Relaxed structures: amorphous SiO2/HfO2 with an oxide layer of 75% Ag and 25% Eu

Each slab has the added oxide between SiO2 below and HfO2 above. Learned potentials melted, quenched and relaxed it. DFT then relaxed only its middle, for up to 12 steps.

A slab (Ag6Eu2Hf24O102Si24), relaxed in r2SCAN:
158
Lattice="10.5 0 0 0 10.5 0 0 0 29" pbc="T T F"
O 5.72 2.302 5.421
O 0.426 2.668 5.356
O 3.056 2.138 5.478
O 8.345 2.953 5.508
O 6.562 4.777 5.986
Si 6.883 3.196 6.116
Si 9.728 3.36 6.216
Si 4.426 1.811 6.269
Si 1.737 2.535 6.311
O 10.031 4.957 6.341
O 4.343 6.039 6.311
O 3.531 8.483 6.389
O 1.696 6.511 6.489
O 4.562 0.267 6.645
Si 3.181 6.99 6.891
Si 5.746 5.693 7.035
O 1.871 3.975 7.08
Si 0.891 5.282 7.181
O 1.403 1.349 7.388
O 6.633 6.939 7.523
Si 4.098 9.515 7.512
O 4.299 2.592 7.692
O 6.863 2.815 7.711
O 9.836 2.84 7.771
O 9.449 0.381 8.245
Si 0.095 1.511 8.343
O 5.412 4.876 8.397
O 5.341 8.984 8.401
Si 5.512 3.273 8.511
O 3.284 7.019 8.525
O 7.892 8.933 8.573
O 0.522 5.616 8.72
Si 6.588 8.017 8.727
O 2.936 9.624 8.663
Si 8.679 10.052 9.432
Si 2.972 8.287 9.577
O 0.572 1.711 9.836
O 5.425 2.747 9.977
O 1.447 7.799 10.045
Si 0.967 6.117 10.149
O 6.638 7.277 10.218
O 7.694 0.496 10.316
O 9.729 9.25 10.419
O 2.068 5.131 10.702
O 3.663 8.667 10.965
O 10.306 6.652 11.139
O 5.186 0.223 11.162
O 2.558 0.595 11.158
Si 1.19 1.478 11.296
O 6.129 4.883 11.274
Si 0.169 8.265 11.262
Si 5.536 3.407 11.44
Si 6.685 0.688 11.613
Si 6.737 6.352 11.598
Si 3.782 10.152 11.727
O 1.479 2.978 11.895
O 4.017 3.541 12
O 6.482 2.279 12.137
Si 2.89 4.722 12.072
O 8.181 5.995 12.233
O 0.183 0.854 12.341
O 3.666 6.13 12.261
O 0.785 8.68 12.646
O 5.933 7.07 12.834
O 7.123 10.34 12.867
O 9.956 4.137 13.213
O 3.622 10.101 13.331
Si 0.903 3.456 13.381
O 1.975 4.723 13.448
Si 8.796 5.244 13.572
Si 4.588 6.463 13.559
Eu 1.28 0.074 14.094
Ag 1.377 6.973 14.141
Ag 8.581 0.087 14.233
Ag 5.346 1.137 14.213
O 7.637 4.345 14.252
O 4.835 5.08 14.368
O 1.28 2.38 14.498
O 9.392 6.441 14.492
O 3.803 7.538 14.47
Ag 7.664 8.039 14.983
Ag 3.284 2.865 15.537
O 6.044 9.64 15.544
O 10.127 0.096 15.588
Hf 6.241 4.359 15.591
Hf 4.234 9.08 15.697
O 2.858 0.092 15.842
O 5.561 2.481 16.038
O 6.591 6.287 16.141
Ag 10.304 6.524 16.376
O 3.995 7.715 17.223
Eu 6.555 0.689 17.294
O 7.618 4.119 17.33
O 1.886 4.389 17.296
O 8.223 9.563 17.445
Hf 9.947 0.16 17.529
O 4.821 4.869 17.647
O 1.218 9.561 17.606
O 4.55 10.171 17.686
Hf 2.662 0.52 17.821
O 8.649 1.603 18.031
Hf 6.953 5.945 18.009
Hf 3.015 5.979 17.951
O 1.135 6.833 17.959
O 0.88 1.605 18.091
O 8.643 6.86 18.423
O 3.269 2.231 18.701
Hf 1.34 3.408 18.885
O 6.263 2.177 19
Hf 8.117 3.195 19.038
Hf 4.795 3.459 19.125
O 6.196 7.446 19.068
Hf 4.629 8.658 19.086
Hf 1.303 8.366 19.179
Hf 8.023 8.586 19.153
O 9.974 4.046 19.426
O 3.074 7.316 19.517
O 9.938 9.507 19.51
O 2.954 4.649 19.614
O 2.835 9.872 19.573
O 6.418 9.859 19.588
O 6.554 4.65 19.659
O 1.193 3.375 21.241
O 4.695 3.375 21.238
O 8.203 3.373 21.242
O 1.193 8.627 21.231
O 4.694 8.627 21.231
O 8.198 8.622 21.233
O 1.193 0.653 21.425
O 4.697 0.653 21.427
O 8.196 0.65 21.422
O 1.191 5.901 21.433
O 4.692 5.9 21.434
O 8.195 5.899 21.434
Hf 2.941 4.786 21.724
Hf 6.444 4.788 21.725
Hf 9.943 4.782 21.728
Hf 2.943 10.039 21.711
Hf 6.445 10.036 21.715
Hf 9.944 10.033 21.711
Hf 1.193 2.118 22.821
Hf 4.696 2.122 22.82
Hf 8.197 2.115 22.82
Hf 1.192 7.374 22.817
Hf 4.691 7.375 22.818
Hf 8.194 7.372 22.82
O 2.944 0.972 23.24
O 6.448 0.972 23.243
O 9.942 0.967 23.241
O 2.945 3.413 23.195
O 6.443 3.414 23.195
O 9.944 3.41 23.203
O 2.941 6.225 23.248
O 6.443 6.228 23.247
O 2.94 8.666 23.183
O 6.44 8.668 23.189
O 9.944 8.665 23.189
O 9.941 6.223 23.25

A slab (Ag6Eu2Hf24O102Si24), relaxed in r2SCAN:
158
Lattice="10.5 0 0 0 10.5 0 0 0 29" pbc="T T F"
O 8.34 2.939 5.365
O 9.342 5.638 5.604
O 2.795 9.296 5.795
O 0.24 7.899 5.928
O 4.373 0.968 5.953
O 0.444 3.66 5.963
Si 9.357 4.074 6.051
O 2.63 5.498 6.069
O 7.881 7.636 6.325
O 5.598 9.187 6.375
O 5.832 3.13 6.493
Si 9.432 7.019 6.472
Si 4.148 9.952 6.5
O 2.979 3.093 6.57
Si 1.805 4.212 6.695
O 5.072 6.774 6.662
Si 1.552 8.604 6.668
Si 4.413 2.364 6.801
Si 7.42 2.819 6.773
Si 6.339 7.835 6.939
Si 3.541 6.37 7.117
O 8.438 3.956 7.449
O 2.469 7.542 7.532
O 0.802 9.751 7.531
O 7.462 1.465 7.706
O 9.897 6.681 8.012
O 3.784 10.035 8.093
O 1.189 4.68 8.151
O 4.423 2.023 8.389
O 3.766 5.393 8.392
O 6.7 7.83 8.517
Si 0.62 0.262 8.771
O 9.77 1.144 8.757
O 1.883 1.278 8.771
Si 3.447 0.871 8.954
Si 0.252 5.694 9.012
Si 8.202 1.289 9.161
O 1.159 6.77 9.783
Si 4.381 5.453 9.958
O 7.814 10.453 10.021
O 7.932 2.579 10.077
O 9.785 5.03 10.14
O 5.834 6.176 10.148
Si 6.428 7.715 10.105
O 0.742 9.807 10.073
O 3.718 0.495 10.474
O 4.535 3.954 10.569
O 7.797 8.138 10.904
O 5.264 8.604 10.885
O 3.402 6.309 10.964
Si 1.837 6.57 11.215
Si 0.767 9.458 11.635
Si 8.137 9.904 11.585
Si 7.979 2.517 11.706
Si 10.033 4.918 11.754
O 1.194 5.187 11.857
Si 3.317 0.699 11.999
O 1.504 8.006 11.985
Si 4.893 3.384 12.068
O 9.707 9.446 12.111
O 8.415 1.038 12.193
O 6.46 2.905 12.173
O 9.212 3.531 12.166
O 1.782 0.129 12.31
O 3.79 2.191 12.395
Si 5.358 9.01 12.472
Ag 7.524 6.919 12.735
O 6.855 9.651 12.672
O 9.57 5.992 12.868
O 4.235 10.175 12.886
O 4.676 4.542 13.144
O 4.915 7.875 13.53
Ag 9.907 0.92 14.312
Ag 0.923 6.849 14.349
Hf 4.794 6.026 14.371
Ag 9.657 4.688 14.563
O 6.875 6.012 14.556
O 1.683 1.52 14.928
O 2.932 5.97 15.137
Eu 2.993 10.261 15.189
O 7.85 0.832 15.401
O 1.283 8.856 15.611
O 5.015 0.709 15.807
O 10.282 3.574 16.196
O 5.113 5.461 16.317
Hf 6.617 10.072 16.312
Hf 7.055 6.092 16.52
O 6.258 8.105 16.528
Hf 1.444 2.378 16.65
O 3.475 3.256 16.895
Eu 8.471 2.209 17.007
Si 1.718 8.227 17.045
O 3.37 8.415 17.034
O 8.151 4.493 17.075
Hf 3.103 5.325 17.071
O 10.441 1.142 17.204
O 1.228 6.673 17.202
O 2.761 0.76 17.322
O 8.857 6.96 17.356
Hf 4.605 1.73 17.593
Hf 10.073 5.29 17.62
O 1.412 4.306 17.832
O 8.073 10.285 17.796
O 5.426 10.229 18.056
O 6.49 2.043 18.284
O 1.211 9.153 18.311
Hf 4.974 7.884 18.379
O 6.472 6.314 18.536
O 3.853 6.215 18.616
Hf 10.097 10.456 18.805
Hf 8.13 7.202 19.282
Hf 2.731 10.406 19.25
Hf 6.983 0.16 19.426
Ag 6.728 4.126 19.394
O 9.364 5.45 19.509
O 6.642 8.641 19.517
O 1.091 0.952 19.581
O 8.835 1.344 19.638
O 4.003 1.487 19.59
Ag 1.224 3.156 19.593
O 9.296 8.783 19.746
O 3.86 8.809 19.779
O 2.612 3.433 21.373
O 7.864 3.433 21.363
O 2.614 6.932 21.375
O 7.865 6.932 21.363
O 2.612 10.434 21.374
O 7.863 10.434 21.364
O 5.138 3.428 21.569
O 10.391 3.43 21.564
O 5.138 6.927 21.567
O 10.392 6.93 21.562
O 5.138 10.428 21.569
O 10.39 10.428 21.565
Hf 9.277 1.679 21.849
Hf 9.277 5.179 21.848
Hf 9.278 8.678 21.848
Hf 4.025 1.679 21.861
Hf 4.025 5.178 21.86
Hf 4.026 8.678 21.859
Hf 6.614 6.927 22.95
Hf 1.36 3.428 22.956
Hf 6.614 3.427 22.95
Hf 1.36 6.928 22.956
Hf 1.36 10.427 22.956
Hf 6.614 10.427 22.951
O 2.655 1.682 23.333
O 7.907 1.681 23.321
O 2.654 5.178 23.332
O 7.907 5.18 23.319
O 2.655 8.681 23.33
O 7.906 8.68 23.318
O 0.214 1.678 23.377
O 5.467 1.677 23.382
O 0.213 5.179 23.378
O 5.467 5.178 23.381
O 0.213 8.677 23.378
O 5.467 8.677 23.381

A slab (Ag6Eu2Hf24O102Si24), relaxed in r2SCAN:
158
Lattice="10.5 0 0 0 10.5 0 0 0 29" pbc="T T F"
O 6.88 1.986 5.412
O 9.453 3.037 5.401
O 0.9 5.006 5.505
O 8.8 5.603 5.626
O 7.811 8.13 5.647
O 8.746 0.333 5.785
O 3.539 5.602 5.803
O 6.226 5.941 5.905
Si 8.409 1.913 5.987
Si 9.922 4.499 6.021
O 1.839 7.519 6.015
O 4.389 0.881 6.064
O 4.967 3.49 6.11
Si 7.684 6.596 6.248
Si 5.539 1.998 6.334
Si 2.026 5.938 6.269
O 10.185 8.838 6.334
O 2.057 10.131 6.316
Si 4.941 5.082 6.421
Si 8.664 9.329 6.395
Si 1.22 8.806 6.758
Si 3.386 0.126 7.105
O 8.416 2.32 7.559
O 10.035 4.465 7.65
O 3.985 9.291 7.791
O 5.978 1.661 7.88
O 1.813 5.718 7.869
O 7.998 6.759 7.862
O 8.048 9.364 7.915
O 4.933 5.23 8.025
O 3.024 1.074 8.349
O 1.68 3.224 8.447
O 1.264 8.725 8.38
Si 0.859 4.606 8.564
O 5.887 7.891 8.574
Si 7.259 2.281 8.674
Si 7.469 8.053 8.714
Si 4.512 8.521 9.092
Si 2.722 2.33 9.271
O 6.641 3.716 9.267
Si 5.128 4.333 9.341
O 4.092 3.115 9.501
O 3.53 7.371 9.679
Si 0.921 8.995 9.87
O 7.846 1.578 9.972
O 0.38 4.899 10.046
O 8.11 7.865 10.221
O 10.189 10.012 10.21
O 0.581 7.557 10.413
O 4.914 9.484 10.421
O 4.762 5.29 10.604
O 2.188 9.658 10.601
O 2.099 1.83 10.69
Si 0.651 6.11 11.071
Si 3.681 6.481 11.064
O 2.2 5.882 11.51
Si 2.178 0.46 11.551
Si 7.481 1.617 11.556
O 6.016 0.973 11.68
Si 8.658 7.423 11.743
Si 9.855 10.182 11.796
O 9.778 6.199 11.943
Si 5.019 10.207 11.907
O 8.682 0.688 12.149
Ag 6.489 4.995 12.17
O 4.299 7.247 12.276
O 0.773 0.327 12.442
O 3.551 0.362 12.37
O 7.536 2.992 12.376
O 9.42 8.745 12.384
O 7.4 6.983 12.608
O 5.519 9.547 13.296
O 5.124 3.76 13.729
Ag 0.053 2.003 14.001
Eu 5.678 7.381 13.967
Hf 6.905 3.111 14.415
O 8.345 1.706 14.639
Ag 7.625 10.101 14.755
O 4.282 5.74 15.225
O 2.871 1.798 15.308
Hf 4.053 3.602 15.428
O 5.603 2.006 15.505
O 3.952 8.304 15.512
Eu 4.366 0.058 15.579
O 7.138 4.59 15.687
O 6.958 8.3 15.69
Ag 9.424 1.003 16.227
O 2.233 4.041 16.25
Si 3.939 6.897 16.283
Hf 1.784 1.891 17.061
O 4.899 3.858 17.297
O 2.743 6.638 17.312
Ag 1.457 8.667 17.327
O 0.483 0.262 17.369
Ag 6.852 1.638 17.407
O 5.226 6.868 17.405
O 5.614 10.02 17.449
O 0.153 3.253 17.515
O 0.175 6.502 17.497
O 3.195 0.45 17.558
Hf 6.643 5.014 17.592
Hf 6.835 8.399 17.654
Hf 1.449 4.962 17.88
O 7.743 6.586 18.228
O 8.618 8.94 18.329
O 7.817 3.824 18.485
O 2.507 2.869 18.577
O 8.499 1.294 18.827
Hf 9.587 6.975 19.016
Hf 9.512 3.075 19.145
Hf 4.368 10.214 19.052
Hf 9.873 10.377 19.102
Hf 4.234 3.468 19.207
Hf 4.031 6.89 19.212
O 3.128 8.629 19.165
O 2.9 5.209 19.342
O 5.507 5.142 19.539
O 5.662 8.507 19.55
O 5.139 1.628 19.551
O 0.018 5.035 19.558
O 0.365 1.57 19.696
O 0.238 8.544 19.652
O 4.33 3.328 21.25
O 9.58 3.324 21.241
O 4.33 6.829 21.248
O 9.578 6.827 21.241
O 4.332 10.331 21.249
O 9.581 10.328 21.245
O 1.61 3.33 21.437
O 6.859 3.331 21.443
O 1.61 6.828 21.441
O 6.86 6.832 21.448
O 1.611 10.327 21.44
O 6.861 10.333 21.444
Hf 0.496 1.578 21.722
Hf 5.745 1.581 21.732
Hf 0.497 5.077 21.723
Hf 5.748 5.081 21.733
Hf 0.498 8.578 21.725
Hf 5.748 8.582 21.731
Hf 3.081 3.328 22.832
Hf 8.335 3.328 22.83
Hf 3.084 6.827 22.833
Hf 8.338 6.829 22.833
Hf 3.083 10.328 22.832
Hf 8.335 10.33 22.832
O 1.938 1.581 23.248
O 4.381 1.578 23.209
O 9.633 1.579 23.201
O 4.382 5.08 23.208
O 9.633 5.076 23.198
O 4.381 8.578 23.205
O 9.633 8.573 23.201
O 7.19 1.582 23.257
O 1.938 5.078 23.254
O 7.192 5.079 23.259
O 1.939 8.579 23.255
O 7.191 8.584 23.259

A slab (Ag6Eu2Hf24O102Si24), relaxed in r2SCAN:
158
Lattice="10.5 0 0 0 10.5 0 0 0 29" pbc="T T F"
O 8.882 0.385 5.207
O 0.942 1.291 5.301
O 3.593 0.827 5.435
O 0.524 9.231 5.43
O 6.196 0.616 5.52
O 0.556 6.672 5.662
Si 10.387 0.167 5.787
O 2.601 3.229 5.943
Si 2.325 1.642 6.044
O 7.774 2.646 6
Si 7.65 1.052 6.053
O 9.667 4.363 6.159
O 2.803 8.039 6.166
O 5.389 7.23 6.349
Si 1.197 8.036 6.283
Si 4.857 0.524 6.418
O 7.023 5.058 6.423
Si 0.125 5.529 6.728
Si 8.195 3.984 6.779
O 4.294 5.002 6.754
Si 5.708 5.776 7.011
Si 4.173 8.086 7.027
O 4.696 9.592 7.119
Si 2.924 4.26 7.158
O 10.269 0.291 7.398
O 1.544 5.079 7.388
O 7.701 0.554 7.605
O 2.305 1.253 7.647
O 4.858 1.587 7.676
O 9.619 6.216 7.822
O 0.794 8.129 7.88
O 8.791 8.791 8.302
Si 8.999 10.402 8.308
O 8.339 3.732 8.376
O 3.883 7.493 8.521
Si 3.509 1.893 8.553
O 3.242 3.494 8.563
O 5.988 5.991 8.599
Si 9.894 7.629 8.558
Si 5.044 6.959 9.516
O 9.325 0.425 9.805
O 10.408 3.388 9.903
Si 8.848 3.705 9.923
O 5.913 8.224 9.96
O 3.687 1.425 10.085
O 10.15 7.244 10.11
Ag 1.264 5.006 10.374
O 7.979 2.487 10.661
O 8.55 5.163 10.678
O 4.322 6.268 10.786
O 7.138 10.282 10.907
Si 8.297 0.921 10.999
O 4.613 3.719 11.058
Si 9.145 6.576 11.235
Si 6.773 8.738 11.214
Ag 0.606 1.771 11.319
Si 4.244 2.175 11.436
O 8.023 7.727 11.421
Si 4.158 5.057 11.832
O 2.588 4.88 12.315
O 5.33 1.511 12.36
O 8.993 0.804 12.466
O 2.903 2.3 12.452
O 5.91 8.575 12.542
O 10.024 6.423 12.574
O 0.516 3.325 13.1
Si 2.065 3.561 13.219
O 4.961 5.26 13.202
O 3.841 9.904 13.639
Ag 7.644 1.784 13.845
Ag 8.925 9.588 13.834
Si 5.092 8.957 13.865
Ag 1.412 9.477 14.021
Si 10.209 6.68 14.192
Eu 4.206 1.463 14.358
O 4.414 7.557 14.421
O 1.174 7.309 14.516
Ag 10.487 1.704 14.591
Si 4.973 6.024 14.636
O 2.722 3.489 14.704
O 9.008 7.669 14.737
O 6.156 9.519 14.969
O 1.992 0.76 15.137
O 6.15 2.452 15.137
O 9.753 5.378 15.066
O 6.485 5.963 15.105
O 3.871 5.576 15.743
Hf 8.174 6.098 16.064
Eu 2.678 7.657 16.241
O 4.029 2.14 16.725
Hf 2.865 3.968 16.732
O 4.148 9.973 16.73
Hf 2.577 0.623 17.003
Hf 6.045 2.685 17.047
O 7.453 4.229 17.012
O 7.553 7.852 17.011
Hf 6.045 9.339 16.97
O 1.671 5.669 17.083
O 1.457 2.49 17.241
O 4.946 7.622 17.195
O 6.904 0.751 17.285
O 1.467 9.376 17.329
O 4.755 4.27 17.694
O 9.107 5.988 17.998
O 9.278 2.438 18.234
Hf 4.754 6.111 18.347
O 9.248 9.549 18.337
Hf 8.272 0.764 18.841
Hf 8.402 4.172 18.794
Hf 8.399 7.779 18.826
O 2.873 7.187 18.892
O 2.456 4.164 19.036
Hf 1.065 5.899 18.97
O 2.302 0.699 19.088
Hf 0.771 2.491 19.108
Hf 0.69 9.547 19.133
O 6.857 2.559 19.17
O 6.611 6.087 19.16
O 6.782 9.332 19.152
O 0.013 7.627 19.393
O 10.388 4.303 19.486
O 10.314 0.777 19.689
O 4.336 2.373 20.384
O 4.366 5.872 20.387
O 4.313 9.411 20.396
O 7.752 0.673 20.817
O 7.809 4.27 20.794
O 7.829 7.652 20.819
Hf 3.369 0.652 20.892
O 1.864 2.453 20.945
Hf 3.348 4.082 20.913
O 1.899 5.927 20.939
Hf 3.363 7.679 20.928
O 1.851 9.301 20.893
Hf 6.282 2.409 21.188
Hf 6.281 5.913 21.188
Hf 6.282 9.41 21.191
O 5.392 0.66 21.813
O 9.867 2.4 21.844
O 5.393 4.16 21.806
O 9.866 5.906 21.847
O 5.391 7.66 21.815
O 9.866 9.404 21.856
Hf 8.805 4.159 22.548
Hf 8.804 0.658 22.561
Hf 8.804 7.659 22.556
O 2.444 0.656 22.734
O 2.446 4.16 22.733
O 2.448 7.659 22.744
Hf 1.117 2.405 22.781
Hf 1.119 5.907 22.783
Hf 1.119 9.404 22.786
O 7.59 2.408 22.907
O 7.588 5.902 22.903
O 7.587 9.404 22.914
O 0.078 0.658 23.63
O 0.079 4.153 23.62
O 0.077 7.653 23.628

A slab (Ag6Eu2Hf24O102Si24), relaxed in r2SCAN:
158
Lattice="10.5 0 0 0 10.5 0 0 0 29" pbc="T T F"
O 8.595 2.858 5.378
O 10.207 0.818 5.643
O 0.786 3.398 5.554
O 5.875 2.416 5.7
O 2.65 5.409 5.717
O 3.262 2.797 5.853
O 3.583 8.041 5.926
O 1.741 9.798 5.919
Si 10.053 2.413 5.981
O 4.184 0.282 6.139
Si 7.246 3.088 6.279
Si 2.167 3.931 6.258
O 9.866 8.601 6.337
Si 4.482 1.883 6.384
O 5.073 6.066 6.491
Si 3.532 6.531 6.53
O 7.477 7.368 6.528
Si 3.209 9.513 6.514
Si 0.245 10.005 6.453
O 7.181 4.684 6.562
Si 6.567 6.095 7.065
Si 8.673 8.107 7.361
O 10.048 2.59 7.591
O 7.49 2.323 7.689
O 2.063 4.099 7.892
O 4.572 2.184 7.973
O 0.291 10.341 8.043
O 2.935 6.519 8.051
O 3.147 9.309 8.116
O 8.343 9.506 8.155
Si 8.811 2.454 8.611
O 8.938 7.068 8.63
O 6.499 6.269 8.686
O 8.676 4.163 9.005
Si 2.335 5.307 8.963
Si 9.527 10.202 9.053
Si 7.998 5.68 9.274
Si 5.002 1.976 9.51
Si 3.548 9.951 9.548
O 4.94 0.325 9.639
O 9.006 1.209 9.576
O 3.672 5.062 9.873
O 6.284 2.868 9.963
O 2.336 0.397 10.111
O 1.13 5.383 10.134
O 3.661 8.63 10.444
O 9.856 9.482 10.432
O 3.8 2.493 10.461
Ag 0.415 7.675 10.588
O 1.226 2.795 10.797
O 7.519 5.366 10.813
Si 2.472 1.752 10.989
Si 6.789 3.861 11.222
Si 1.221 4.291 11.462
Si 4.033 5.126 11.456
O 5.354 4.32 11.898
O 4.38 6.642 11.915
Si 3.661 8.085 11.938
O 7.698 3.059 12.204
O 2.655 4.594 12.161
Ag 9.175 1.337 12.286
O 2.656 1.435 12.538
O 2.117 7.913 12.463
O 0.056 4.366 12.559
Ag 9.29 6.916 12.756
O 4.426 9.111 12.92
Si 9.957 4.108 14.131
Si 1.926 7.634 14.116
Si 2.616 1.566 14.152
Ag 6.801 4.355 14.194
O 8.86 5.309 14.335
O 9.327 2.636 14.396
O 2.922 6.39 14.41
O 0.348 7.54 14.414
Si 4.133 9.494 14.49
O 3.987 0.629 14.632
Ag 10.43 10.005 14.553
O 1.266 1.12 14.768
O 3.272 2.931 14.775
Ag 5.153 6.523 14.799
O 2.655 8.92 14.842
O 8.215 9.998 14.908
O 0.584 4.508 15.225
O 5.362 8.98 15.34
O 6.583 2.494 15.421
Hf 8.285 1.339 15.654
Hf 4.766 2.152 16.013
Eu 2.577 4.987 16.037
O 6.929 6.756 16.092
Eu 9.736 6.322 16.293
Hf 7.15 8.883 16.3
O 6.811 0.365 16.91
O 4.22 3.765 17.017
O 1.324 6.86 17.001
O 9.474 1.139 17.166
O 4.093 6.917 17.245
O 8.959 8.254 17.214
O 4.348 1.015 17.578
O 9.636 4.422 17.85
Hf 5.993 6.397 17.966
O 6.553 8.304 18.177
O 6.346 4.378 18.255
Hf 2.583 7.391 18.376
O 2.44 5.162 18.511
O 2.396 9.378 18.649
Hf 6.172 0.767 18.828
Hf 4.126 4.031 19.031
Hf 9.306 0.838 19.099
O 7.664 2.187 19.1
O 2.403 2.639 19.095
Hf 0.785 4.23 19.146
O 7.794 6.255 19.109
Hf 3.179 0.608 19.192
Hf 8.114 4.201 19.153
Hf 8.453 8.219 19.174
O 7.699 10.088 19.334
O 4.768 5.934 19.6
O 10.083 9.515 19.618
O 4.864 9.992 19.643
O 4.986 2.325 19.678
O 10.198 2.59 19.697
O 0.066 5.963 19.725
O 3.615 0.784 21.261
O 8.865 0.79 21.255
O 3.611 4.287 21.258
O 8.86 4.289 21.256
O 3.614 7.787 21.261
O 8.863 7.781 21.258
O 6.143 0.784 21.447
O 6.138 4.284 21.448
O 6.14 7.784 21.449
O 0.891 0.782 21.457
O 0.889 4.284 21.461
O 0.891 7.778 21.459
Hf 5.025 2.533 21.739
Hf 10.276 2.533 21.742
Hf 5.024 6.034 21.738
Hf 10.274 6.031 21.748
Hf 5.024 9.534 21.742
Hf 10.278 9.531 21.741
Hf 2.362 0.781 22.846
Hf 7.612 0.784 22.838
Hf 2.363 4.282 22.847
Hf 7.609 4.283 22.84
Hf 2.362 7.78 22.848
Hf 7.609 7.782 22.84
O 3.655 2.533 23.212
O 8.903 2.536 23.211
O 3.658 6.034 23.215
O 8.904 6.033 23.22
O 3.655 9.536 23.218
O 8.904 9.537 23.208
O 1.213 2.532 23.273
O 6.462 2.534 23.265
O 1.215 6.031 23.279
O 6.462 6.034 23.264
O 1.213 9.53 23.271
O 6.463 9.534 23.266

A slab (Ag6Eu2Hf24O102Si24), relaxed in r2SCAN:
158
Lattice="10.5 0 0 0 10.5 0 0 0 29" pbc="T T F"
O 2.804 2.815 5.431
O 8.186 3.61 5.412
O 4.209 0.537 5.642
O 5.684 2.677 5.578
O 9.304 6.249 5.668
O 7.726 0.898 5.796
O 0.268 4.088 5.752
O 0.856 7.983 5.853
Si 4.201 2.12 6.004
Si 7.235 2.443 6.087
Si 9.264 4.665 6.085
O 8.827 8.846 6.095
O 6.186 9.282 6.074
O 3.549 8.567 6.162
Si 1.425 3.113 6.322
Si 9.853 7.605 6.405
Si 4.667 9.713 6.462
Si 7.643 9.903 6.488
O 0.707 1.694 6.716
Si 2.077 8.446 6.837
O 1.689 9.894 7.442
O 4.124 2.274 7.61
O 8.797 4.752 7.64
O 7.365 2.613 7.709
O 1.978 3.761 7.708
Si 0.971 0.713 7.999
O 10.065 7.369 8.031
O 2.145 7.383 8.07
O 4.688 10.034 8.051
O 7.71 10.076 8.098
Si 2.926 2.761 8.577
Si 7.881 3.848 8.627
O 10.11 0.345 8.762
O 1.993 1.491 9.007
Si 0.854 7.152 9.034
O 6.643 4.79 9.096
Si 8.769 10.179 9.337
Si 4.886 10.079 9.631
O 3.367 3.65 9.791
O 8.711 8.638 9.887
O 8.438 3.182 10.018
O 0.839 5.834 9.981
O 6.225 9.293 10.008
O 4.896 1.149 10.098
O 0.938 8.416 10.085
Si 6.358 5.419 10.562
O 3.818 9.332 10.584
O 7.027 6.846 10.687
Si 7.329 8.383 10.717
O 8.537 0.468 10.773
O 4.789 5.531 10.838
Si 3.749 4.352 11.163
Si 7.772 3.073 11.533
Si 5.049 1.697 11.627
Si 1.082 5.663 11.601
O 6.991 4.485 11.707
Si 0.903 8.647 11.685
O 6.631 1.935 11.825
O 2.552 5.083 11.905
O 4.335 3.103 12.013
O 7.541 8.964 12.213
O 10.105 9.399 12.216
Si 3.665 9.563 12.192
Si 8.681 10.147 12.219
O 0.111 4.595 12.268
O 0.933 7.131 12.308
O 2.047 9.613 12.276
O 4.303 0.58 12.555
O 8.799 2.972 12.734
O 4.232 8.592 13.257
O 8.566 0.453 13.577
Si 9.817 3.947 13.56
O 9.154 5.242 14.311
Ag 0.038 0.637 14.569
Ag 2.652 1.335 14.562
O 0.11 3.039 14.642
Ag 7.063 10.35 14.737
Ag 0.513 6.247 14.785
O 2.58 6.473 14.94
Ag 5.258 1.772 15.15
Ag 7.34 4.673 15.165
O 2.849 3.341 15.427
Eu 3.608 8.432 15.376
O 1.709 9.894 15.466
Hf 3.626 5.066 15.848
O 5.094 6.601 15.944
O 5.421 10.004 15.931
O 5.599 3.781 15.956
Eu 1.001 3.128 16.767
O 2.334 1.247 17.293
O 2.056 5.23 17.298
Hf 1.077 10.121 17.348
O 10.172 1.182 17.43
O 1.988 8.172 17.45
O 9.968 4.992 17.536
O 9.997 8.454 17.579
O 4.464 8.455 17.693
O 4.431 4.923 17.793
Hf 5.639 6.708 17.845
O 5.069 1.475 17.866
Hf 5.857 3.378 17.928
Hf 0.619 6.683 17.914
Hf 5.815 10.024 17.895
O 6.998 8.141 18.17
O 7.729 2.872 18.433
O 6.929 5.251 18.432
O 7.64 10.478 18.638
Hf 3.305 1.425 19.043
Hf 9.035 1.407 19.045
O 2.139 3.116 19.065
Hf 8.763 4.708 19.059
Hf 8.721 8.637 19.081
Hf 3.029 4.851 19.229
Hf 3.128 8.376 19.202
O 2.134 10.138 19.161
O 1.889 6.621 19.486
O 9.613 6.682 19.501
O 4.652 3.239 19.636
O 4.55 6.713 19.613
O 4.646 10.107 19.61
O 9.916 3.156 19.672
O 9.941 10.15 19.676
O 3.43 1.408 21.256
O 8.681 1.416 21.259
O 3.435 4.914 21.255
O 8.683 4.913 21.26
O 3.433 8.419 21.259
O 8.685 8.413 21.259
O 0.711 4.912 21.449
O 5.963 8.414 21.45
O 0.709 1.414 21.455
O 5.959 1.411 21.452
O 5.961 4.914 21.456
O 0.711 8.413 21.457
Hf 4.848 3.162 21.738
Hf 10.095 3.163 21.743
Hf 4.849 6.664 21.741
Hf 10.097 6.662 21.743
Hf 4.844 10.162 21.743
Hf 10.097 10.162 21.743
Hf 2.182 1.411 22.842
Hf 7.43 1.412 22.843
Hf 2.183 4.911 22.838
Hf 7.434 4.912 22.846
Hf 2.183 8.412 22.844
Hf 7.432 8.413 22.843
O 3.477 3.162 23.209
O 8.726 3.164 23.218
O 3.477 6.664 23.21
O 8.727 6.662 23.216
O 3.476 10.164 23.218
O 8.724 10.165 23.214
O 1.036 3.165 23.268
O 6.285 3.162 23.267
O 1.036 6.66 23.269
O 6.286 6.666 23.271
O 1.034 10.163 23.27
O 6.283 10.162 23.269
